Relaxed surfaces of V2GaC (P63/mmc)

Miller indices refer to the conventional cell with roughly a = 2.9 Å, c = 12.8 Å. A slab's termination, or an adsorbate's site, needn't be the most stable one. Unless it was free, the lattice is the bulk crystal's, which may come from another functional.

A (10-10) slab (6 C, 6 Ga and 12 V atoms), relaxed in r2SCAN:
24
Lattice="2.9162 0 0 0 12.7859 0 0 0 22.9783" pbc="T T F"
Ga 1.458 3.196 7.43
V 0 1.174 8.348
V 0 5.219 8.348
C 1.458 6.449 8.86
C 1.458 12.73 8.86
V 0 7.431 9.81
V 0 11.748 9.81
Ga 0 3.196 10
Ga 1.458 9.589 10.5
V 1.458 1.095 10.665
V 1.458 5.298 10.665
C 0 0 11.489
C 0 6.393 11.489
V 1.458 7.488 12.314
V 1.458 11.691 12.314
Ga 1.458 3.196 12.478
Ga 0 9.589 12.978
V 0 1.038 13.168
V 0 5.355 13.168
C 1.458 0.056 14.119
C 1.458 6.337 14.119
V 0 7.567 14.63
V 0 11.612 14.63
Ga 1.458 9.589 15.548

A (10-10) slab with Cl added as an adsorbate (12 C, 1 Cl, 12 Ga and 24 V atoms), relaxed in r2SCAN with the first 26 atoms held:
49
Lattice="5.8324 0 0 0 12.7859 0 0 0 22.9783" pbc="T T F"
Ga 1.458 3.196 6.18
Ga 4.374 3.196 6.18
V 0 1.174 7.098
V 2.916 1.174 7.098
V 0 5.219 7.098
V 2.916 5.219 7.098
C 1.458 6.449 7.61
C 4.374 6.449 7.61
C 1.458 12.73 7.61
C 4.374 12.73 7.61
V 0 7.431 8.56
V 2.916 7.431 8.56
V 0 11.748 8.56
V 2.916 11.748 8.56
Ga 0 3.196 8.75
Ga 2.916 3.196 8.75
Ga 1.458 9.589 9.25
Ga 4.374 9.589 9.25
V 1.458 1.095 9.415
V 4.374 1.095 9.415
V 1.458 5.298 9.415
V 4.374 5.298 9.415
C 0 0 10.239
C 2.916 0 10.239
C 0 6.393 10.239
C 2.916 6.393 10.239
V 1.466 7.482 11.086
V 4.366 7.482 11.086
V 1.452 11.688 11.083
V 4.38 11.688 11.083
Ga 1.454 3.195 11.204
Ga 4.379 3.195 11.204
Ga 2.916 9.594 11.707
Ga 0 9.524 11.779
V 2.916 1.049 11.909
V 0 1.053 11.908
V 2.916 5.319 11.9
V 0 5.353 11.903
C 1.453 6.308 12.84
C 4.38 6.307 12.84
C 1.464 0.086 12.865
C 4.369 0.087 12.866
V 2.916 7.56 13.305
V 0 11.644 13.36
V 2.917 11.637 13.384
V 0.001 7.345 13.726
Ga 1.452 9.592 14.199
Ga 4.38 9.592 14.2
Cl 0.005 6.723 15.824

A (10-10) slab with Cl added as an adsorbate (12 C, 1 Cl, 12 Ga and 24 V atoms), relaxed in r2SCAN with the first 26 atoms held:
49
Lattice="5.8324 0 0 0 12.7859 0 0 0 22.9783" pbc="T T F"
Ga 1.458 3.196 6.18
Ga 4.374 3.196 6.18
V 0 1.174 7.098
V 2.916 1.174 7.098
V 0 5.219 7.098
V 2.916 5.219 7.098
C 1.458 6.449 7.61
C 4.374 6.449 7.61
C 1.458 12.73 7.61
C 4.374 12.73 7.61
V 0 7.431 8.56
V 2.916 7.431 8.56
V 0 11.748 8.56
V 2.916 11.748 8.56
Ga 0 3.196 8.75
Ga 2.916 3.196 8.75
Ga 1.458 9.589 9.25
Ga 4.374 9.589 9.25
V 1.458 1.095 9.415
V 4.374 1.095 9.415
V 1.458 5.298 9.415
V 4.374 5.298 9.415
C 0 0 10.239
C 2.916 0 10.239
C 0 6.393 10.239
C 2.916 6.393 10.239
V 1.458 7.466 11.097
V 4.374 7.491 11.072
V 1.458 11.683 11.086
V 4.374 11.686 11.098
Ga 1.458 3.208 11.199
Ga 4.374 3.2 11.198
Ga 0.012 9.559 11.745
Ga 2.905 9.559 11.744
V 0.005 1.071 11.893
V 2.911 1.071 11.894
V 2.93 5.342 11.908
V 5.818 5.342 11.908
C 1.458 6.256 12.832
C 1.458 0.103 12.861
C 4.374 0.13 12.864
C 4.374 6.359 12.866
V 2.942 11.677 13.361
V 5.807 11.677 13.361
V 0.051 7.482 13.486
V 2.865 7.482 13.486
Ga 4.374 9.594 14.226
Ga 1.458 9.769 14.194
Cl 1.457 7.611 15.53

A (10-10) slab (12 C, 12 Ga and 24 V atoms), relaxed in r2SCAN with the first 26 atoms held:
48
Lattice="5.8324 0 0 0 12.7859 0 0 0 22.9783" pbc="T T F"
Ga 1.458 3.196 6.18
Ga 4.374 3.196 6.18
V 0 1.174 7.098
V 2.916 1.174 7.098
V 0 5.219 7.098
V 2.916 5.219 7.098
C 1.458 6.449 7.61
C 4.374 6.449 7.61
C 1.458 12.73 7.61
C 4.374 12.73 7.61
V 0 7.431 8.56
V 2.916 7.431 8.56
V 0 11.748 8.56
V 2.916 11.748 8.56
Ga 0 3.196 8.75
Ga 2.916 3.196 8.75
Ga 1.458 9.589 9.25
Ga 4.374 9.589 9.25
V 1.458 1.095 9.415
V 4.374 1.095 9.415
V 1.458 5.298 9.415
V 4.374 5.298 9.415
C 0 0 10.239
C 2.916 0 10.239
C 0 6.393 10.239
C 2.916 6.393 10.239
V 1.459 7.486 11.068
V 4.374 7.486 11.068
V 1.458 11.693 11.068
V 4.374 11.693 11.068
Ga 1.459 3.197 11.223
Ga 4.374 3.197 11.223
Ga 0 9.591 11.741
Ga 2.916 9.59 11.719
V 0 1.041 11.918
V 2.916 1.041 11.919
V 0 5.352 11.916
V 2.916 5.352 11.918
C 1.458 0.062 12.868
C 4.375 0.063 12.869
C 1.457 6.33 12.867
C 4.376 6.329 12.867
V 0.001 7.557 13.387
V 2.916 7.564 13.373
V 0 11.62 13.385
V 2.917 11.614 13.374
Ga 1.452 9.589 14.293
Ga 4.381 9.589 14.294

A (10-10) slab (12 C, 12 Ga and 24 V atoms), relaxed in HSE06+D4 with the first 26 atoms held:
48
Lattice="5.8324 0 0 0 12.7859 0 0 0 22.9783" pbc="T T F"
Ga 1.458 3.196 6.18
Ga 4.374 3.196 6.18
V 0 1.174 7.098
V 2.916 1.174 7.098
V 0 5.219 7.098
V 2.916 5.219 7.098
C 1.458 6.449 7.61
C 4.374 6.449 7.61
C 1.458 12.73 7.61
C 4.374 12.73 7.61
V 0 7.431 8.56
V 2.916 7.431 8.56
V 0 11.748 8.56
V 2.916 11.748 8.56
Ga 0 3.196 8.75
Ga 2.916 3.196 8.75
Ga 1.458 9.589 9.25
Ga 4.374 9.589 9.25
V 1.458 1.095 9.415
V 4.374 1.095 9.415
V 1.458 5.298 9.415
V 4.374 5.298 9.415
C 0 0 10.239
C 2.916 0 10.239
C 0 6.393 10.239
C 2.916 6.393 10.239
V 1.458 7.474 11.053
V 4.374 7.474 11.053
V 1.458 11.705 11.053
V 4.374 11.705 11.053
Ga 1.458 3.196 11.195
Ga 4.374 3.196 11.195
Ga 0 9.589 11.645
Ga 2.916 9.589 11.645
V 0 1.048 11.873
V 2.916 1.048 11.873
V 0 5.345 11.873
V 2.916 5.345 11.873
C 1.458 0.086 12.812
C 4.374 0.086 12.812
C 1.458 6.306 12.812
C 4.374 6.306 12.812
V 0 7.535 13.282
V 2.916 7.535 13.282
V 0 11.644 13.282
V 2.916 11.644 13.282
Ga 1.458 9.589 14.148
Ga 4.374 9.589 14.148

A (10-10) slab with Cl added as an adsorbate (12 C, 1 Cl, 12 Ga and 24 V atoms), relaxed in HSE06+D4 with the first 26 atoms held:
49
Lattice="5.8324 0 0 0 12.7859 0 0 0 22.9783" pbc="T T F"
Ga 1.458 3.196 6.18
Ga 4.374 3.196 6.18
V 0 1.174 7.098
V 2.916 1.174 7.098
V 0 5.219 7.098
V 2.916 5.219 7.098
C 1.458 6.449 7.61
C 4.374 6.449 7.61
C 1.458 12.73 7.61
C 4.374 12.73 7.61
V 0 7.431 8.56
V 2.916 7.431 8.56
V 0 11.748 8.56
V 2.916 11.748 8.56
Ga 0 3.196 8.75
Ga 2.916 3.196 8.75
Ga 1.458 9.589 9.25
Ga 4.374 9.589 9.25
V 1.458 1.095 9.415
V 4.374 1.095 9.415
V 1.458 5.298 9.415
V 4.374 5.298 9.415
C 0 0 10.239
C 2.916 0 10.239
C 0 6.393 10.239
C 2.916 6.393 10.239
V 1.474 7.473 11.052
V 4.358 7.473 11.052
V 1.45 11.7 11.061
V 4.381 11.7 11.061
Ga 1.453 3.192 11.18
Ga 4.381 3.192 11.18
Ga 2.916 9.597 11.635
Ga 0 9.524 11.675
V 0.001 1.045 11.879
V 2.917 1.045 11.867
V 2.917 5.314 11.857
V 0 5.359 11.862
C 1.473 0.092 12.811
C 4.364 0.092 12.811
C 1.452 6.298 12.767
C 4.382 6.297 12.767
V 2.917 7.556 13.194
V 0.003 11.64 13.244
V 2.919 11.649 13.316
V 0.001 7.345 13.636
Ga 1.459 9.587 14.095
Ga 4.377 9.587 14.096
Cl 0.001 6.772 15.724

A (10-10) slab with Cl added as an adsorbate (12 C, 1 Cl, 12 Ga and 24 V atoms), relaxed in HSE06+D4 with the first 26 atoms held:
49
Lattice="5.8324 0 0 0 12.7859 0 0 0 22.9783" pbc="T T F"
Ga 1.458 3.196 6.18
Ga 4.374 3.196 6.18
V 0 1.174 7.098
V 2.916 1.174 7.098
V 0 5.219 7.098
V 2.916 5.219 7.098
C 1.458 6.449 7.61
C 4.374 6.449 7.61
C 1.458 12.73 7.61
C 4.374 12.73 7.61
V 0 7.431 8.56
V 2.916 7.431 8.56
V 0 11.748 8.56
V 2.916 11.748 8.56
Ga 0 3.196 8.75
Ga 2.916 3.196 8.75
Ga 1.458 9.589 9.25
Ga 4.374 9.589 9.25
V 1.458 1.095 9.415
V 4.374 1.095 9.415
V 1.458 5.298 9.415
V 4.374 5.298 9.415
C 0 0 10.239
C 2.916 0 10.239
C 0 6.393 10.239
C 2.916 6.393 10.239
V 4.374 7.477 11.03
Ga 1.458 3.228 11.142
V 1.458 7.433 11.1
V 1.458 11.677 11.126
V 4.374 11.685 11.124
Ga 4.374 3.214 11.151
Ga 0.002 9.536 11.638
Ga 2.914 9.536 11.637
V 0.007 1.113 11.821
V 2.909 1.113 11.821
V 2.936 5.346 11.87
V 5.813 5.346 11.87
C 1.458 0.189 12.786
C 4.374 0.204 12.77
C 1.458 6.209 12.785
C 4.374 6.377 12.794
V 2.939 11.723 13.192
V 5.809 11.723 13.192
V 0.096 7.46 13.423
V 2.819 7.46 13.423
Ga 1.458 9.769 13.965
Ga 4.374 9.585 14.062
Cl 1.457 7.595 15.462
